Relaxed structures from a DFT study of the Lomer edge dislocation in CdTe (F-43m)

They can include metastable forms and reference structures, such as a clean host or a free molecule. Learned potentials proposed many of the starting structures, and made any amorphous part.

A clean dipole's atoms and cell (140 Cd and 140 Te atoms), relaxed in r2SCAN:
280
Lattice="23.7876 -23.2162 -2.4527 22.3607 23.2162 2.227 0 0 9.274" pbc="T T T"
Cd 14.479 -3.151 -0.362
Cd 38.629 -2.514 -0.258
Te 31.091 -14.06 -0.152
Cd 33.396 -8.956 -0.183
Te 35.791 -7.346 -0.21
Cd 10.928 -2.652 -0.249
Cd 43.311 -2.504 -0.219
Te 41.018 -0.852 -0.227
Cd 23.639 -22.419 -0.128
Te 21.377 -20.747 -0.125
Te 25.969 -20.723 -0.131
Cd 19.552 -15.817 -0.128
Cd 24.177 -15.787 -0.129
Cd 28.758 -15.739 -0.141
Te 21.866 -14.17 -0.13
Te 17.319 -14.106 -0.108
Te 26.468 -14.065 -0.124
Cd 24.15 -9.202 -0.095
Cd 28.783 -8.932 -0.123
Te 21.779 -7.648 -0.092
Te 26.344 -7.404 -0.071
Te 31.078 -7.171 -0.115
Cd 18.825 -2.897 -0.077
Cd 23.039 -2.579 -0.081
Cd 27.607 -2.434 -0.054
Te 8.813 -0.807 -0.095
Te 20.685 -0.82 -0.102
Te 25.118 -0.726 -0.075
Cd 19.574 -9.39 -0.047
Cd 10.266 -9.305 -0.008
Cd 14.953 -9.348 -0.044
Te 12.615 -7.796 0.014
Te 17.267 -7.784 0.045
Cd 6.455 -2.466 -0.032
Te 16.495 -1.273 -0.005
Te 4.167 -0.805 -0.014
Te 29.245 -0.194 -0.022
Te 8.119 -7.498 0.067
Te 33.466 -3.81 1.863
Te 34.58 2.575 2.038
Te 33.447 -10.672 2.148
Cd 35.726 -5.581 2.056
Te 38.286 -4.108 2.08
Cd 41.421 0.77 2.092
Cd 36.807 0.989 2.057
Te 39.213 2.501 2.093
Cd 37.344 7.565 2.132
Cd 21.658 -19.111 2.191
Cd 26.26 -19.081 2.184
Te 19.406 -17.423 2.194
Te 23.978 -17.418 2.196
Te 28.599 -17.4 2.176
Cd 17.3 -12.564 2.238
Cd 21.97 -12.597 2.211
Cd 26.562 -12.404 2.196
Cd 31.128 -12.368 2.173
Te 19.644 -11.012 2.229
Te 24.197 -10.84 2.218
Te 28.828 -10.645 2.189
Cd 21.58 -6.06 2.228
Cd 16.952 -6.022 2.244
Cd 26.125 -5.717 2.238
Cd 31.077 -5.402 2.223
Te 19.245 -4.434 2.24
Te 23.651 -4.17 2.233
Cd 24.37 0.788 2.249
Te 22.016 2.54 2.248
Cd 18.943 7.375 2.244
Cd 23.519 7.628 2.242
Cd 32.726 7.7 2.195
Te 16.556 8.988 2.244
Te 21.156 9.181 2.241
Te 35.076 9.226 2.161
Te 25.782 9.312 2.239
Te 30.395 9.275 2.203
Cd 14.308 14.127 2.243
Cd 18.964 14.094 2.241
Cd 23.602 14.155 2.243
Te 16.67 15.778 2.234
Te 21.295 15.78 2.238
Te 25.915 15.826 2.235
Cd 24.174 20.738 2.228
Te 21.883 22.387 2.231
Te 15.009 -10.944 2.253
Cd 12.523 -6.147 2.269
Cd 8.341 -5.75 2.303
Te 14.667 -4.372 2.254
Te 6.102 -4.066 2.305
Te 10.636 -4.053 2.29
Te 28.359 -3.967 2.267
Te 12.767 -0.106 2.273
Cd 15.541 0.216 2.26
Cd 8.999 0.727 2.291
Cd 19.904 0.672 2.251
Cd 4.447 0.817 2.313
Te 11.447 2.341 2.276
Te 17.398 2.314 2.254
Te 6.796 2.491 2.3
Te 26.345 2.781 2.293
Te 31.032 2.913 2.344
Cd 14.28 7.212 2.261
Cd 9.592 7.427 2.286
Cd 28.083 7.695 2.269
Te 11.982 9.017 2.269
Cd 28.151 14.124 2.263
Cd 28.795 1.402 2.416
Cd 34.912 4.333 4.149
Cd 34.307 -2.758 4.27
Te 17.259 -7.784 4.44
Te 35.775 -7.289 4.404
Cd 43.322 -2.518 4.412
Cd 38.628 -2.435 4.379
Te 41.043 -0.848 4.413
Te 36.349 -0.733 4.387
Cd 39.437 4.167 4.382
Te 37.247 5.919 4.402
Cd 23.683 -22.42 4.506
Te 21.422 -20.746 4.511
Te 26.012 -20.726 4.501
Cd 19.537 -15.82 4.526
Cd 24.17 -15.786 4.522
Cd 28.756 -15.742 4.496
Te 17.265 -14.16 4.543
Te 21.855 -14.175 4.546
Te 26.466 -14.066 4.515
Te 31.101 -14.079 4.485
Cd 19.577 -9.375 4.494
Cd 14.943 -9.345 4.548
Cd 24.146 -9.205 4.534
Cd 28.766 -8.944 4.507
Cd 33.422 -8.948 4.472
Te 12.607 -7.792 4.526
Te 21.782 -7.64 4.55
Te 8.115 -7.494 4.541
Te 26.337 -7.405 4.538
Te 31.071 -7.193 4.491
Te 16.516 -1.276 4.515
Cd 25.983 4.44 4.545
Cd 30.53 4.544 4.503
Te 32.811 6.172 4.527
Cd 30.325 10.806 4.537
Cd 35.015 10.763 4.491
Te 32.676 12.32 4.514
Te 28.074 12.488 4.548
Cd 16.818 17.45 4.548
Cd 26.143 17.463 4.545
Te 19.219 19.071 4.547
Te 23.859 19.109 4.547
Cd 10.26 -9.303 4.58
Cd 18.854 -2.895 4.562
Cd 23.101 -2.573 4.555
Cd 6.457 -2.468 4.641
Cd 27.701 -2.38 4.591
Te 4.169 -0.808 4.638
Te 20.723 -0.826 4.589
Te 25.19 -0.717 4.569
Cd 16.857 3.925 4.587
Cd 7.104 4.136 4.624
Cd 21.532 4.143 4.565
Te 14.341 5.465 4.57
Te 9.528 5.703 4.584
Te 19.098 5.711 4.572
Te 23.648 6.018 4.563
Te 28.21 6.124 4.588
Cd 11.942 10.734 4.592
Cd 16.55 10.686 4.567
Cd 21.183 10.819 4.565
Cd 25.758 10.883 4.573
Te 14.262 12.438 4.569
Te 18.844 12.426 4.557
Te 23.469 12.523 4.561
Cd 21.518 17.425 4.552
Te 8.814 -0.811 4.675
Cd 10.936 -2.651 4.825
Te 29.513 -0.267 4.8
Cd 11.835 3.967 4.755
Cd 14.494 -3.149 4.873
Te 38.336 -4.117 6.688
Te 33.503 -3.896 6.73
Cd 41.48 0.762 6.735
Cd 36.996 0.901 6.711
Te 39.309 2.534 6.701
Te 35.143 3.021 6.71
Cd 37.278 7.482 6.742
Cd 21.67 -19.116 6.833
Cd 26.274 -19.092 6.823
Te 19.409 -17.446 6.837
Te 23.992 -17.433 6.833
Te 28.604 -17.401 6.816
Cd 17.284 -12.535 6.837
Cd 21.903 -12.521 6.845
Cd 26.549 -12.4 6.833
Cd 31.115 -12.368 6.797
Te 33.445 -10.684 6.779
Te 28.819 -10.639 6.83
Cd 35.877 -5.649 6.767
Cd 30.886 -5.518 6.814
Te 35.081 9.23 6.827
Cd 28.147 14.128 6.828
Te 15.011 -10.876 6.887
Te 19.586 -10.911 6.854
Te 24.185 -10.829 6.855
Cd 17.347 -6.467 6.879
Cd 12.523 -6.346 6.909
Cd 8.077 -6.047 6.943
Cd 21.621 -6.039 6.869
Cd 26.11 -5.779 6.873
Te 14.965 -5.007 6.892
Te 10.427 -4.509 6.927
Te 19.27 -4.449 6.88
Te 23.693 -4.163 6.877
Te 6.055 -4.109 6.943
Te 28.339 -4.006 6.899
Te 12.891 -1.495 6.899
Cd 15.518 -0.099 6.888
Cd 19.758 0.72 6.876
Cd 4.511 0.834 6.947
Cd 24.313 0.784 6.88
Cd 9.276 0.957 6.923
Cd 28.451 1.334 6.946
Te 11.804 2.21 6.915
Te 17.193 2.231 6.887
Te 6.876 2.487 6.937
Te 21.928 2.522 6.879
Te 26.168 2.891 6.9
Cd 14.296 7.192 6.898
Cd 9.597 7.383 6.923
Cd 18.964 7.392 6.885
Cd 23.55 7.603 6.904
Cd 28.104 7.681 6.914
Cd 32.745 7.701 6.863
Te 11.983 8.995 6.904
Te 16.563 8.982 6.885
Te 21.188 9.176 6.887
Te 25.801 9.301 6.903
Te 30.408 9.267 6.869
Cd 18.962 14.093 6.87
Cd 14.281 14.161 6.873
Cd 23.597 14.159 6.874
Te 16.669 15.776 6.859
Te 21.29 15.784 6.87
Te 25.911 15.829 6.858
Cd 24.177 20.736 6.866
Te 21.887 22.384 6.87
Te 30.669 3.106 6.978
Cd 32.953 1.503 7.147
Cd 31.135 -0.601 7.179
Cd 33.87 -1.253 7.858
Te 36.427 -0.694 8.976
Cd 11.837 3.971 9.071
Cd 39.443 4.125 9.052
Te 37.319 5.957 9.102
Cd 35.025 10.815 9.136
Te 32.691 12.386 9.149
Cd 16.86 3.92 9.192
Cd 7.107 4.135 9.249
Cd 21.532 4.135 9.198
Te 14.345 5.465 9.227
Te 19.101 5.706 9.195
Te 23.664 5.989 9.222
Te 28.214 6.114 9.236
Te 32.812 6.136 9.163
Cd 11.948 10.732 9.216
Cd 16.552 10.694 9.197
Cd 21.191 10.832 9.198
Cd 25.807 10.934 9.203
Cd 30.342 10.857 9.171
Te 14.261 12.444 9.188
Te 18.847 12.435 9.193
Te 23.483 12.53 9.196
Te 28.111 12.566 9.181
Cd 16.851 17.421 9.18
Cd 21.503 17.417 9.192
Cd 26.091 17.447 9.184
Te 19.218 19.076 9.19
Te 23.83 19.112 9.186
Cd 26.009 4.406 9.277
Cd 35.017 4.375 9.261
Te 9.531 5.703 9.263
Cd 30.523 4.532 9.45

A clean dipole's atoms and cell (140 Cd and 140 Te atoms, net moment 1 μB), relaxed in r2SCAN:
280
Lattice="23.0354 -23.357 -2.3168 23.0392 23.357 2.3204 0 0 9.274" pbc="T T T"
Cd 23.214 -20.861 -0.011
Te 25.583 -19.155 -0.003
Te 21.001 -19.147 -0.006
Cd 23.796 -14.212 0.001
Cd 28.393 -14.176 0.001
Cd 19.283 -14.127 0.005
Cd 14.646 -14.012 -0.004
Te 17 -12.478 -0.003
Te 21.564 -12.473 0.001
Te 26.084 -12.507 0.001
Te 30.754 -12.539 0.001
Cd 9.88 -7.882 -0.002
Cd 14.695 -7.882 -0.002
Cd 19.223 -7.684 -0.002
Cd 23.65 -7.518 -0.001
Cd 28.261 -7.479 -0.001
Cd 32.986 -7.29 0
Cd 37.665 -7.29 0
Te 12.287 -6.406 -0.002
Te 7.716 -6.113 0.001
Te 16.858 -6.111 -0.004
Te 21.313 -5.834 0
Te 25.883 -5.818 -0.001
Te 30.521 -5.754 0
Te 40.129 -5.754 0.001
Te 35.325 -5.541 0
Cd 9.951 -1.592 0.005
Cd 14.622 -1.591 -0.007
Cd 6.344 -0.876 -0.002
Cd 18.234 -0.875 0
Cd 1.823 -0.843 -0.002
Cd 22.754 -0.842 -0.001
Cd 27.378 -0.823 0
Cd 32.121 -0.801 0.001
Cd 38.53 -0.8 0
Cd 43.274 -0.823 0.001
Te 22.745 -22.463 2.318
Cd 21.296 -17.548 2.318
Cd 25.881 -17.515 2.318
Te 28.252 -15.865 2.319
Te 23.614 -15.841 2.317
Te 19.175 -15.7 2.317
Cd 12.287 -10.931 2.317
Cd 17.026 -10.938 2.318
Cd 21.584 -10.881 2.318
Cd 26.099 -10.845 2.319
Cd 30.753 -10.809 2.318
Cd 35.325 -10.797 2.319
Te 9.918 -9.408 2.318
Te 14.656 -9.408 2.318
Te 19.266 -9.252 2.317
Te 28.386 -9.158 2.32
Te 23.794 -9.145 2.32
Te 33.029 -9.037 2.317
Cd 12.287 -4.922 2.315
Cd 7.742 -4.557 2.319
Cd 16.83 -4.556 2.314
Cd 21.057 -4.213 2.317
Cd 25.614 -4.167 2.313
Cd 30.337 -4.061 2.312
Cd 40.313 -4.061 2.313
Cd 35.326 -3.812 2.332
Te 10.191 -3.06 2.321
Te 14.382 -3.058 2.31
Te 5.885 -2.498 2.319
Te 18.69 -2.498 2.32
Te 23.22 -2.459 2.32
Te 27.839 -2.461 2.322
Te 42.812 -2.46 2.322
Te 32.636 -2.387 2.34
Te 38.013 -2.386 2.341
Cd 9.629 2.447 2.314
Cd 14.95 2.448 2.313
Cd 4.812 2.525 2.312
Cd 19.766 2.526 2.312
Cd 24.399 2.496 2.308
Cd 28.968 2.485 2.309
Cd 41.684 2.485 2.309
Te 12.29 3.724 2.316
Te 7.283 4.102 2.317
Te 17.296 4.103 2.315
Te 22.031 4.202 2.315
Te 26.612 4.21 2.314
Te 30.877 4.537 2.304
Te 39.776 4.537 2.305
Te 35.326 4.742 2.335
Cd 10.001 9.048 2.318
Cd 14.578 9.049 2.318
Cd 23.818 9.144 2.321
Cd 19.221 9.181 2.319
Cd 28.331 9.229 2.325
Cd 32.968 9.344 2.317
Te 12.289 10.81 2.318
Te 16.86 10.818 2.318
Te 21.53 10.849 2.319
Te 26.05 10.883 2.321
Te 30.614 10.879 2.318
Te 35.326 10.886 2.32
Cd 28.39 15.672 2.321
Cd 23.965 15.838 2.317
Cd 19.353 15.878 2.318
Te 21.732 17.539 2.318
Te 26.301 17.522 2.318
Cd 33.17 2.923 2.387
Cd 37.482 2.924 2.393
Cd 23.214 -20.861 4.647
Te 25.582 -19.155 4.639
Te 21.001 -19.147 4.641
Cd 23.796 -14.214 4.634
Cd 28.394 -14.176 4.636
Cd 19.283 -14.129 4.63
Cd 14.645 -14.013 4.638
Te 17 -12.479 4.637
Te 21.564 -12.475 4.633
Te 26.083 -12.509 4.636
Te 30.755 -12.538 4.637
Cd 9.881 -7.879 4.636
Cd 14.694 -7.879 4.637
Cd 19.225 -7.681 4.634
Cd 23.656 -7.512 4.638
Cd 28.265 -7.47 4.637
Cd 32.977 -7.298 4.638
Cd 37.673 -7.298 4.638
Te 12.287 -6.401 4.636
Te 7.715 -6.112 4.638
Te 16.858 -6.11 4.633
Te 21.316 -5.832 4.636
Te 25.887 -5.808 4.637
Te 30.524 -5.745 4.638
Te 40.126 -5.745 4.638
Te 35.325 -5.562 4.638
Cd 9.964 -1.598 4.641
Cd 14.608 -1.596 4.629
Cd 6.375 -0.873 4.635
Cd 18.203 -0.873 4.636
Cd 1.884 -0.847 4.636
Cd 22.693 -0.847 4.636
Cd 27.239 -0.841 4.637
Cd 43.413 -0.841 4.638
Cd 31.886 -0.749 4.637
Cd 38.767 -0.75 4.638
Te 4.256 0.912 4.636
Te 8.857 0.861 4.636
Te 15.722 0.86 4.635
Te 20.321 0.913 4.636
Te 24.868 0.894 4.637
Te 29.39 0.908 4.637
Te 41.262 0.908 4.638
Te 33.562 1.386 4.636
Te 37.091 1.386 4.64
Cd 12.29 5.529 4.636
Cd 7.497 5.799 4.637
Cd 17.081 5.8 4.635
Cd 21.733 5.842 4.637
Cd 26.318 5.809 4.637
Cd 30.777 6.069 4.637
Cd 39.877 6.071 4.637
Cd 35.326 6.275 4.637
Te 9.975 7.292 4.636
Te 14.604 7.293 4.636
Te 19.362 7.492 4.636
Te 24 7.515 4.637
Te 28.439 7.656 4.637
Te 32.98 7.811 4.637
Te 37.672 7.812 4.637
Cd 30.588 12.419 4.638
Cd 16.861 12.549 4.636
Cd 21.515 12.512 4.637
Cd 26.029 12.475 4.639
Te 28.348 14.104 4.639
Te 19.228 14.199 4.639
Te 23.819 14.212 4.638
Te 14.585 14.32 4.634
Cd 26.558 19.143 4.636
Cd 22.001 19.19 4.632
Te 24.395 20.898 4.64
Cd 35.325 -3.812 6.944
Te 32.637 -2.386 6.934
Te 38.013 -2.387 6.935
Cd 33.172 2.923 6.884
Cd 37.484 2.925 6.886
Te 35.327 4.742 6.94
Cd 28.331 9.228 6.95
Te 22.662 -22.474 6.955
Cd 21.307 -17.54 6.955
Cd 25.888 -17.51 6.955
Te 28.257 -15.861 6.956
Te 23.623 -15.835 6.955
Te 19.192 -15.684 6.955
Cd 12.287 -10.935 6.954
Cd 17.029 -10.934 6.954
Cd 21.582 -10.887 6.953
Cd 26.098 -10.846 6.955
Cd 30.753 -10.81 6.956
Cd 35.325 -10.797 6.956
Te 9.919 -9.41 6.953
Te 14.656 -9.41 6.953
Te 19.269 -9.25 6.952
Te 28.385 -9.159 6.953
Te 23.792 -9.148 6.954
Te 33.029 -9.038 6.958
Cd 12.287 -4.922 6.956
Cd 7.742 -4.557 6.957
Cd 16.831 -4.555 6.952
Cd 21.056 -4.214 6.956
Cd 25.614 -4.166 6.96
Cd 30.338 -4.061 6.962
Cd 40.313 -4.061 6.963
Te 10.191 -3.059 6.961
Te 14.382 -3.058 6.95
Te 5.885 -2.497 6.951
Te 18.69 -2.498 6.953
Te 23.22 -2.459 6.952
Te 27.839 -2.46 6.953
Te 42.812 -2.46 6.954
Cd 9.629 2.447 6.958
Cd 14.95 2.448 6.957
Cd 4.812 2.525 6.96
Cd 19.766 2.526 6.959
Cd 24.399 2.497 6.965
Cd 28.968 2.486 6.966
Cd 41.684 2.485 6.966
Te 12.29 3.724 6.956
Te 7.283 4.102 6.956
Te 17.296 4.103 6.954
Te 22.031 4.202 6.958
Te 26.613 4.21 6.961
Te 30.878 4.536 6.97
Te 39.777 4.538 6.97
Cd 10.001 9.048 6.953
Cd 14.579 9.049 6.954
Cd 23.818 9.143 6.953
Cd 19.22 9.181 6.953
Cd 32.968 9.344 6.959
Te 12.289 10.81 6.954
Te 16.86 10.819 6.954
Te 21.531 10.848 6.954
Te 26.05 10.881 6.954
Te 30.614 10.877 6.957
Te 35.326 10.885 6.954
Cd 28.388 15.675 6.956
Cd 23.959 15.845 6.956
Cd 19.35 15.887 6.955
Te 21.728 17.549 6.956
Te 26.298 17.525 6.955
Te 4.219 0.907 9.273
Te 8.833 0.861 9.273
Te 15.746 0.86 9.272
Te 20.358 0.908 9.273
Te 24.951 0.883 9.274
Te 29.577 0.905 9.274
Te 41.075 0.905 9.275
Te 33.69 1.494 9.273
Te 36.966 1.498 9.276
Cd 12.29 5.531 9.273
Cd 7.501 5.8 9.274
Cd 17.077 5.801 9.272
Cd 21.725 5.847 9.274
Cd 26.307 5.817 9.274
Cd 30.765 6.11 9.274
Cd 39.887 6.111 9.275
Cd 35.327 6.226 9.275
Te 9.977 7.294 9.273
Te 14.602 7.295 9.273
Te 19.356 7.495 9.273
Te 23.991 7.522 9.275
Te 28.422 7.672 9.275
Te 33 7.805 9.275
Te 37.653 7.806 9.275
Cd 30.584 12.422 9.274
Cd 16.862 12.548 9.274
Cd 21.516 12.511 9.273
Cd 26.031 12.47 9.274
Te 28.345 14.105 9.275
Te 19.229 14.198 9.271
Te 23.821 14.209 9.272
Te 14.586 14.319 9.275
Cd 26.559 19.143 9.275
Cd 22.001 19.191 9.279
Te 24.395 20.898 9.272

A clean dipole's atoms and cell (140 Cd and 140 Te atoms), relaxed in r2SCAN:
280
Lattice="23.8404 -23.1394 -2.3854 22.3817 23.1394 2.2826 0 0 9.274" pbc="T T T"
Cd 14.49 -3.145 -0.32
Cd 10.956 -2.643 -0.229
Cd 33.798 -1.513 -0.198
Cd 23.732 -22.33 -0.052
Te 26.057 -20.632 -0.054
Cd 19.591 -15.776 -0.051
Cd 24.248 -15.704 -0.059
Cd 28.833 -15.642 -0.061
Te 21.906 -14.132 -0.061
Te 26.537 -13.976 -0.053
Te 31.161 -13.954 -0.068
Cd 28.836 -8.835 -0.055
Cd 33.453 -8.843 -0.077
Te 35.835 -7.207 -0.096
Te 31.132 -7.055 -0.066
Cd 38.828 -2.494 -0.099
Cd 43.464 -2.502 -0.087
Te 8.841 -0.796 -0.071
Te 36.601 -0.753 -0.089
Te 41.188 -0.837 -0.091
Te 21.466 -20.664 -0.048
Te 17.311 -14.128 -0.045
Cd 14.963 -9.353 -0.004
Cd 19.584 -9.388 0.012
Cd 10.29 -9.306 0.009
Cd 24.173 -9.164 -0.041
Te 12.633 -7.79 0.045
Te 21.785 -7.641 -0.037
Te 26.364 -7.366 -0.033
Cd 18.828 -2.892 -0.03
Cd 23.037 -2.562 -0.037
Cd 6.491 -2.461 -0.016
Cd 27.671 -2.542 -0.02
Te 16.499 -1.263 0.041
Te 4.209 -0.793 -0.001
Te 20.68 -0.811 -0.046
Te 25.125 -0.732 -0.043
Te 17.274 -7.786 0.092
Te 8.147 -7.495 0.08
Te 28.964 -0.11 0.195
Cd 31.66 0.395 0.771
Te 33.502 -3.604 2.058
Te 33.508 -10.559 2.248
Cd 35.846 -5.436 2.158
Te 38.432 -4.081 2.23
Cd 41.531 0.781 2.232
Cd 36.928 0.971 2.165
Te 34.614 2.462 2.158
Te 39.31 2.496 2.24
Cd 32.764 7.614 2.244
Cd 21.742 -19.027 2.265
Cd 26.345 -18.99 2.262
Te 19.461 -17.379 2.274
Te 24.057 -17.334 2.267
Te 28.678 -17.303 2.256
Cd 17.309 -12.575 2.294
Cd 22.007 -12.553 2.275
Cd 26.627 -12.314 2.267
Cd 31.191 -12.264 2.259
Te 19.652 -11.014 2.286
Te 15.023 -10.947 2.295
Te 24.232 -10.797 2.276
Te 28.89 -10.543 2.263
Cd 12.538 -6.144 2.303
Cd 21.584 -6.052 2.283
Cd 16.964 -6.026 2.291
Cd 8.37 -5.748 2.319
Cd 26.1 -5.727 2.294
Cd 30.996 -5.32 2.254
Te 14.683 -4.37 2.296
Te 19.249 -4.429 2.289
Te 23.649 -4.16 2.281
Te 6.134 -4.061 2.32
Te 10.658 -4.043 2.311
Te 28.344 -3.986 2.345
Te 12.761 -0.095 2.308
Cd 15.532 0.225 2.303
Cd 9.017 0.74 2.315
Cd 19.87 0.682 2.3
Cd 4.479 0.829 2.326
Cd 24.348 0.79 2.257
Te 17.375 2.331 2.299
Te 11.46 2.361 2.309
Te 6.82 2.51 2.319
Te 21.976 2.544 2.289
Te 30.866 2.787 2.259
Cd 14.29 7.235 2.301
Cd 18.952 7.385 2.297
Cd 37.365 7.438 2.26
Cd 9.608 7.452 2.312
Cd 23.57 7.579 2.291
Te 11.994 9.05 2.304
Te 16.566 9.01 2.296
Te 21.204 9.142 2.297
Te 35.118 9.13 2.254
Te 25.87 9.212 2.306
Te 30.444 9.189 2.273
Cd 28.206 14.045 2.325
Cd 19.004 14.062 2.3
Cd 23.664 14.079 2.293
Cd 14.304 14.164 2.296
Te 16.711 15.744 2.295
Te 21.358 15.711 2.297
Te 25.974 15.752 2.297
Cd 24.248 20.666 2.292
Te 21.965 22.323 2.295
Te 26.205 2.882 2.377
Cd 28.162 7.565 2.361
Cd 28.484 1.329 2.662
Cd 34.962 4.187 4.298
Te 17.27 -7.785 4.49
Te 35.813 -7.119 4.529
Cd 34.366 -2.541 4.517
Cd 43.453 -2.509 4.546
Cd 38.776 -2.433 4.539
Te 41.177 -0.839 4.55
Te 36.526 -0.71 4.522
Cd 39.524 4.123 4.549
Te 37.277 5.802 4.546
Cd 23.777 -22.332 4.581
Te 21.514 -20.661 4.584
Te 26.102 -20.635 4.578
Cd 19.584 -15.771 4.598
Cd 24.241 -15.705 4.594
Cd 28.83 -15.645 4.577
Te 17.275 -14.164 4.606
Te 21.9 -14.13 4.611
Te 26.533 -13.979 4.585
Te 31.17 -13.974 4.571
Cd 19.586 -9.379 4.552
Cd 10.287 -9.307 4.61
Cd 14.957 -9.35 4.592
Cd 24.166 -9.177 4.599
Cd 28.837 -8.831 4.578
Cd 33.481 -8.819 4.559
Te 12.628 -7.789 4.561
Te 21.787 -7.637 4.603
Te 8.144 -7.494 4.557
Te 26.357 -7.381 4.603
Te 31.141 -7.053 4.565
Cd 18.852 -2.891 4.612
Cd 23.088 -2.568 4.607
Cd 27.684 -2.256 4.6
Te 16.517 -1.266 4.554
Te 20.711 -0.817 4.632
Te 25.147 -0.693 4.602
Cd 16.864 3.94 4.636
Cd 21.546 4.145 4.609
Cd 7.129 4.154 4.644
Te 14.351 5.491 4.612
Te 9.548 5.728 4.611
Te 19.109 5.721 4.622
Te 28.374 5.918 4.626
Te 23.666 6.019 4.645
Te 32.882 6.063 4.574
Cd 16.549 10.71 4.619
Cd 30.383 10.732 4.602
Cd 35.055 10.678 4.58
Cd 11.95 10.764 4.629
Cd 21.217 10.786 4.612
Cd 25.808 10.81 4.622
Te 32.728 12.249 4.592
Te 18.879 12.398 4.613
Te 28.13 12.411 4.609
Te 14.261 12.479 4.625
Te 23.525 12.456 4.616
Cd 21.589 17.349 4.615
Cd 16.898 17.386 4.618
Cd 26.202 17.386 4.61
Te 19.296 19.003 4.613
Te 23.924 19.039 4.611
Cd 6.49 -2.463 4.657
Te 4.206 -0.797 4.651
Te 8.839 -0.798 4.698
Te 29.576 -0.27 4.693
Cd 30.739 4.3 4.655
Cd 25.984 4.438 4.702
Cd 10.963 -2.636 4.846
Cd 11.851 3.988 4.789
Cd 14.503 -3.144 4.913
Te 38.43 -4.082 6.848
Te 35.085 2.784 6.82
Cd 21.748 -19.035 6.908
Cd 26.356 -19.002 6.899
Te 19.464 -17.395 6.909
Te 24.067 -17.351 6.905
Te 28.681 -17.305 6.896
Cd 17.294 -12.545 6.905
Cd 21.934 -12.486 6.914
Cd 26.616 -12.312 6.902
Cd 31.185 -12.259 6.881
Te 15.02 -10.887 6.929
Te 19.593 -10.913 6.915
Te 24.216 -10.798 6.918
Te 33.507 -10.558 6.871
Te 28.883 -10.54 6.896
Cd 17.357 -6.465 6.928
Cd 12.538 -6.338 6.941
Cd 21.628 -6.034 6.921
Cd 26.136 -5.725 6.917
Cd 35.86 -5.46 6.905
Cd 30.989 -5.334 6.882
Te 14.979 -4.998 6.934
Te 10.446 -4.499 6.945
Te 19.275 -4.444 6.929
Te 23.692 -4.155 6.925
Te 28.36 -3.96 6.884
Te 12.907 -1.483 6.933
Cd 15.542 -0.085 6.931
Cd 19.792 0.732 6.924
Cd 24.349 0.817 6.936
Cd 37.081 0.823 6.899
Cd 41.594 0.778 6.865
Cd 9.303 0.967 6.949
Cd 28.635 1.138 6.918
Te 11.827 2.227 6.946
Te 17.214 2.245 6.932
Te 21.96 2.539 6.928
Te 39.376 2.489 6.861
Cd 14.3 7.217 6.94
Cd 9.611 7.409 6.95
Cd 18.964 7.401 6.933
Cd 37.314 7.39 6.873
Cd 28.177 7.566 6.889
Cd 32.783 7.59 6.925
Te 11.991 9.028 6.942
Te 16.567 9.005 6.935
Te 35.113 9.133 6.91
Te 21.201 9.169 6.946
Te 25.879 9.21 6.938
Te 30.464 9.179 6.925
Cd 19.007 14.05 6.932
Cd 28.201 14.048 6.89
Cd 23.658 14.077 6.941
Cd 14.265 14.215 6.927
Te 16.713 15.735 6.93
Te 21.354 15.711 6.934
Te 25.968 15.752 6.923
Cd 24.243 20.664 6.931
Te 21.957 22.318 6.934
Cd 8.103 -6.044 6.956
Te 6.084 -4.102 6.958
Te 33.522 -3.657 6.96
Cd 4.547 0.846 6.96
Te 6.906 2.504 6.956
Te 26.338 2.794 6.954
Cd 23.558 7.607 6.975
Te 30.87 2.852 7.073
Cd 33.08 1.177 7.779
Cd 11.85 3.988 9.102
Cd 16.861 3.934 9.232
Cd 21.527 4.144 9.247
Cd 39.526 4.101 9.189
Te 19.1 5.721 9.243
Te 37.327 5.842 9.22
Te 32.866 6.029 9.229
Cd 16.553 10.714 9.248
Cd 35.063 10.715 9.222
Cd 30.387 10.763 9.233
Te 32.735 12.296 9.229
Te 14.262 12.483 9.237
Te 28.168 12.484 9.244
Cd 16.892 17.385 9.244
Cd 26.146 17.373 9.247
Te 23.888 19.042 9.249
Cd 7.131 4.153 9.267
Cd 35.041 4.218 9.313
Cd 26.031 4.358 9.265
Cd 30.53 4.49 9.347
Te 14.351 5.489 9.266
Te 9.549 5.727 9.289
Te 23.691 5.961 9.259
Te 28.24 6.07 9.263
Cd 11.952 10.767 9.253
Cd 21.227 10.803 9.268
Cd 25.887 10.82 9.258
Te 18.884 12.405 9.257
Te 23.564 12.439 9.255
Cd 21.562 17.348 9.252
Te 19.28 19.01 9.253
